Relaxed surfaces of Cs2InTlF6 (Fm-3m)

Miller indices refer to the conventional cell with roughly a = 9.5 Å. A slab's termination, or an adsorbate's site, needn't be the most stable one. Unless it was free, the lattice is the bulk crystal's, which may come from another functional.

A (111) slab (12 Cs, 36 F, 6 In and 6 Tl atoms), relaxed in r2SCAN with the first 22 atoms held:
60
Lattice="6.687 0 0 0 11.5823 0 0 0 32.7598" pbc="T T F"
Tl 3.344 1.93 13.65
Tl 0 7.722 13.65
Cs 0 0 15.015
Cs 3.344 5.791 15.015
F 1.471 3.012 15.179
F 5.216 3.012 15.179
F 0 5.559 15.179
F 1.873 8.803 15.179
F 4.814 8.803 15.179
F 3.344 11.35 15.179
In 0 3.861 16.38
In 3.344 9.652 16.38
F 0 2.162 17.581
F 1.471 4.71 17.581
F 5.216 4.71 17.581
F 3.344 7.953 17.581
F 1.873 10.501 17.581
F 4.814 10.501 17.581
Cs 3.344 1.93 17.745
Cs 0 7.722 17.745
Tl 0 0 19.11
Tl 3.344 5.791 19.11
Tl 0 3.861 8.333
F 3.344 7.327 9.584
F 0 1.874 9.733
Cs 0 8.032 9.741
Cs 3.344 1.685 9.799
F 1.81 4.644 9.784
F 4.877 4.644 9.784
F 1.519 10.785 9.832
F 5.168 10.785 9.832
In 3.344 5.709 10.815
In 0 0.08 10.901
F 1.847 6.638 11.961
F 4.84 6.638 11.961
Cs 3.344 9.566 12.028
F 1.442 0.988 12.098
F 5.245 0.988 12.098
F 3.344 4.15 12.186
F 0 9.979 12.173
Cs 0 3.894 12.376
Cs 0 3.828 20.384
F 3.344 3.572 20.574
F 0 9.324 20.587
F 1.442 6.734 20.662
F 5.245 6.734 20.662
Cs 3.344 9.738 20.732
F 1.847 1.084 20.798
F 4.84 1.084 20.798
In 3.344 2.013 21.945
In 0 7.642 21.859
F 1.519 8.519 22.928
F 5.168 8.519 22.928
F 1.81 3.078 22.976
F 4.877 3.078 22.976
F 0 5.847 23.027
Cs 3.344 6.036 22.961
Cs 0 11.271 23.019
F 3.344 0.394 23.175
Tl 0 3.861 24.427

A (110) slab (8 Cs, 24 F, 4 In and 4 Tl atoms), relaxed in r2SCAN with the first 16 atoms held:
40
Lattice="6.687 0 0 0 9.4569 0 0 0 29.3524" pbc="T T F"
Tl 3.344 0 13.004
Cs 0 2.364 13.004
F 3.344 2.648 13.004
In 3.344 4.728 13.004
F 3.344 6.809 13.004
Cs 0 7.093 13.004
F 1.873 4.728 14.475
F 4.814 4.728 14.475
F 1.471 0 14.877
F 5.216 0 14.877
In 0 0 16.348
F 0 2.08 16.348
Cs 3.344 2.364 16.348
Tl 0 4.728 16.348
Cs 3.344 7.093 16.348
F 0 7.377 16.348
F 1.628 0 8.516
F 5.059 0 8.516
In 0 0 9.742
Tl 0 4.728 9.724
Cs 3.344 2.052 9.754
Cs 3.344 7.405 9.754
F 0 2.119 9.946
F 0 7.338 9.946
F 1.423 0 11.296
F 5.264 0 11.296
F 1.848 4.728 11.486
F 4.839 4.728 11.486
F 1.495 0 17.866
F 5.192 0 17.866
F 1.92 4.728 18.057
F 4.767 4.728 18.057
F 3.344 2.609 19.406
F 3.344 6.848 19.406
Tl 3.344 0 19.628
Cs 0 2.677 19.599
In 3.344 4.728 19.61
Cs 0 6.78 19.599
F 1.716 4.728 20.836
F 4.971 4.728 20.836

A (100) slab (6 Cs, 18 F, 3 In and 3 Tl atoms), relaxed in r2SCAN with the first 14 atoms held:
30
Lattice="6.687 0 0 0 6.687 0 0 0 30.5653" pbc="T T F"
F 3.344 3.344 12.634
Cs 3.344 0 12.918
Cs 0 3.344 12.918
F 0 0 13.202
In 0 0 15.283
F 1.471 1.471 15.283
F 5.216 1.471 15.283
Tl 3.344 3.344 15.283
F 1.471 5.216 15.283
F 5.216 5.216 15.283
F 0 0 17.363
Cs 3.344 0 17.647
Cs 0 3.344 17.647
F 3.344 3.344 17.931
F 3.344 3.344 8.538
Cs 3.344 0 8.686
Tl 0 0 10.604
In 3.344 3.344 10.572
F 1.926 1.787 10.699
F 4.761 1.787 10.699
F 1.926 4.9 10.699
F 4.761 4.9 10.699
F 1.926 1.787 19.867
F 4.761 1.787 19.867
F 1.926 4.9 19.867
F 4.761 4.9 19.867
Tl 0 0 19.961
In 3.344 3.344 19.994
Cs 3.344 0 21.88
F 3.344 3.344 22.027

A (210) slab (10 Cs, 30 F, 5 In and 5 Tl atoms), relaxed in r2SCAN with the first 20 atoms held:
50
Lattice="9.4569 0 0 -4.7284 10.5731 0 0 0 27.6294" pbc="T T F"
F 4.728 9.643 11.911
Tl 0 4.229 12.165
F 2.648 4.229 12.165
In 4.728 4.229 12.165
F 6.809 4.229 12.165
F 0 9.389 12.419
F 4.728 6.09 13.096
Cs 2.364 1.057 13.223
Cs 7.093 1.057 13.223
F 0 6.598 13.35
F 4.728 3.299 14.026
F -2.08 8.458 14.28
In 0 8.458 14.28
F 2.08 8.458 14.28
Tl 4.728 8.458 14.28
F 0 3.045 14.534
F 0 10.319 15.21
Cs -2.364 5.287 15.337
Cs 2.364 5.287 15.337
F 0 0.254 15.464
F 0 1.273 8.429
Cs 2.127 3.185 9.29
Cs 7.33 3.185 9.29
F 4.728 8.68 9.329
F 0 5.068 9.747
In 0 0.017 10.053
Tl 0 10.55 10.137
F 2.121 0.115 10.235
F 7.335 0.115 10.235
F 4.728 5.091 10.29
Cs -2.574 7.371 11.079
Cs 2.574 7.371 11.079
F 0 1.81 11.172
F 4.728 2.285 11.248
F 2.101 2.111 16.235
F 7.356 2.111 16.235
F 0 7.517 16.193
F 4.728 6.904 16.278
In 0 2.168 16.401
Tl 4.728 2.22 16.499
F 0 4.154 17.127
Cs -2.589 9.645 17.327
Cs 2.589 9.645 17.327
F 4.728 4.431 17.965
F 0 1.072 18.113
In 4.728 6.425 18.266
F -2.668 6.476 18.269
F 2.668 6.476 18.269
Tl 0 6.178 18.491
F 4.728 8.297 19.003

A (310) slab (14 Cs, 42 F, 7 In and 7 Tl atoms), relaxed in r2SCAN with the first 26 atoms held:
70
Lattice="9.4569 0 0 0 14.9526 0 0 0 26.6672" pbc="T T F"
In 0 2.991 11.838
F 2.08 2.991 11.838
Tl 4.728 2.991 11.838
F 7.377 2.991 11.838
Cs 2.364 10.467 11.838
Cs 7.093 10.467 11.838
F 4.728 12.8 12.317
F 0 4.964 12.496
F 4.728 5.503 12.676
F 0 12.62 12.855
Cs 2.364 0 13.334
Cs 7.093 0 13.334
Tl 0 7.476 13.334
F 2.648 7.476 13.334
In 4.728 7.476 13.334
F 6.809 7.476 13.334
F 0 2.333 13.812
F 4.728 9.45 13.991
F 0 9.989 14.171
F 4.728 2.153 14.351
Cs 2.364 4.486 14.829
Cs 7.093 4.486 14.829
In 0 11.962 14.829
F 2.08 11.962 14.829
Tl 4.728 11.962 14.829
F 7.377 11.962 14.829
F 4.728 14.41 8.55
F 0 6.896 8.713
Tl 4.728 9.16 8.848
F 0 10.876 8.983
F 2.066 8.798 9.134
F 7.391 8.798 9.134
In 0 8.867 9.131
Cs 2.582 1.5 9.179
Cs 6.874 1.5 9.179
F 4.728 3.578 9.364
F 0 3.594 9.859
F 4.728 11.392 9.859
Tl 0 13.302 10.249
Cs 2.358 5.796 10.35
Cs 7.099 5.796 10.35
In 4.728 13.442 10.354
F 2.628 13.522 10.482
F 6.829 13.522 10.482
F 4.728 0.453 11.158
F 0 0.984 11.175
F 0 8.854 11.17
F 4.728 8.147 11.307
F 4.728 6.806 15.36
F 0 6.099 15.497
F 0 13.969 15.492
F 4.728 14.5 15.509
F 2.628 1.431 16.186
F 6.829 1.431 16.186
In 4.728 1.511 16.313
Cs 2.358 9.156 16.317
Cs 7.099 9.156 16.317
Tl 0 1.651 16.418
F 4.728 3.56 16.808
F 0 11.359 16.808
F 4.728 11.374 17.304
In 0 6.086 17.536
F 2.066 6.155 17.533
F 7.391 6.155 17.533
Cs 2.582 13.453 17.489
Cs 6.874 13.453 17.489
F 0 4.077 17.684
Tl 4.728 5.793 17.819
F 0 8.056 17.954
F 4.728 0.542 18.118
